Relaxed surfaces of CaSO4 (Cmcm)

Miller indices refer to the conventional cell with roughly a = 7.0 Å, b = 6.2 Å, c = 7.0 Å. A slab's termination, or an adsorbate's site, needn't be the most stable one. Unless it was free, the lattice is the bulk crystal's, which may come from another functional.

A (100) slab (6 Ca, 24 O and 6 S atoms), relaxed in r2SCAN:
36
Lattice="6.2038 0 0 0 7.0111 0 0 0 24.4106" pbc="T T F"
O 6.166 1.753 7.556
O 0.037 5.258 7.556
O 1.871 0.579 8.56
S 0.953 1.753 8.624
O 1.871 2.926 8.56
O 4.332 4.085 8.56
S 5.25 5.258 8.624
O 4.332 6.432 8.56
Ca 4.095 1.753 8.782
Ca 2.108 5.258 8.782
O 0.208 1.753 9.918
O 5.996 5.258 9.918
O 3.186 1.753 11.013
O 3.018 5.258 11.013
O 4.945 0.57 12.205
Ca 0.943 1.753 12.205
S 4.063 1.753 12.205
O 4.945 2.936 12.205
O 1.258 4.075 12.205
S 2.141 5.258 12.205
Ca 5.26 5.258 12.205
O 1.258 6.441 12.205
O 3.186 1.753 13.398
O 3.018 5.258 13.398
O 0.208 1.753 14.492
O 5.996 5.258 14.492
Ca 4.095 1.753 15.629
Ca 2.108 5.258 15.629
S 0.953 1.753 15.786
S 5.25 5.258 15.786
O 1.871 0.579 15.85
O 1.871 2.926 15.85
O 4.332 4.085 15.85
O 4.332 6.432 15.85
O 6.166 1.753 16.855
O 0.037 5.258 16.855

A (001) slab (4 Ca, 16 O and 4 S atoms), relaxed in r2SCAN:
24
Lattice="4.679 0 0 -0.5663 4.6446 0 0 0 27.9025" pbc="T T F"
O 2.816 3.18 7.512
O 3.708 0.695 8.618
O 0.241 3.765 8.618
S 3.435 3.879 8.637
Ca 1.436 1.621 8.737
O 2.893 3.268 9.885
O 1.214 1.371 11.019
S 0.627 0.708 12.206
O 3.834 0.845 12.205
Ca 2.672 3.018 12.19
O 0.375 3.908 12.205
O 1.219 1.377 13.383
O 2.894 3.268 14.519
O 3.738 0.736 15.697
Ca 1.441 1.627 15.712
O 0.279 3.8 15.697
S 3.486 3.937 15.697
O 2.899 3.273 16.884
O 1.219 1.377 18.018
Ca 2.677 3.023 19.165
S 0.678 0.765 19.266
O 3.872 0.88 19.285
O 0.404 3.95 19.285
O 1.296 1.464 20.391

A (010) slab (8 Ca, 32 O and 8 S atoms), relaxed in r2SCAN:
48
Lattice="7.0111 0 0 0 7.0062 0 0 0 27.2776" pbc="T T F"
O 1.753 1.23 7.558
O 1.753 5.776 7.558
S 1.753 0 8.355
Ca 1.753 3.503 8.442
O 4.055 3.503 8.614
O 6.461 3.503 8.614
O 0.554 0 9.266
O 2.951 0 9.266
S 5.258 3.503 9.454
Ca 5.258 0 9.755
O 5.258 2.313 10.361
O 5.258 4.694 10.361
O 1.753 2.314 10.633
O 1.753 4.692 10.633
Ca 1.753 0 11.408
S 1.753 3.503 11.514
O 4.077 0 11.837
O 6.44 0 11.837
O 0.57 3.503 12.399
O 2.936 3.503 12.399
Ca 5.258 3.503 12.648
S 5.258 0 12.734
O 5.258 1.196 13.595
O 5.258 5.81 13.595
O 1.753 1.196 13.682
O 1.753 5.81 13.682
S 1.753 0 14.543
Ca 1.753 3.503 14.629
O 4.075 3.503 14.879
O 6.442 3.503 14.879
O 0.571 0 15.441
O 2.934 0 15.441
S 5.258 3.503 15.764
Ca 5.258 0 15.87
O 5.258 2.314 16.645
O 5.258 4.692 16.645
O 1.753 2.313 16.917
O 1.753 4.694 16.917
Ca 1.753 0 17.522
S 1.753 3.503 17.823
O 4.06 0 18.011
O 6.457 0 18.011
O 0.55 3.503 18.664
O 2.956 3.503 18.664
Ca 5.258 3.503 18.836
S 5.258 0 18.923
O 5.258 1.23 19.719
O 5.258 5.776 19.719
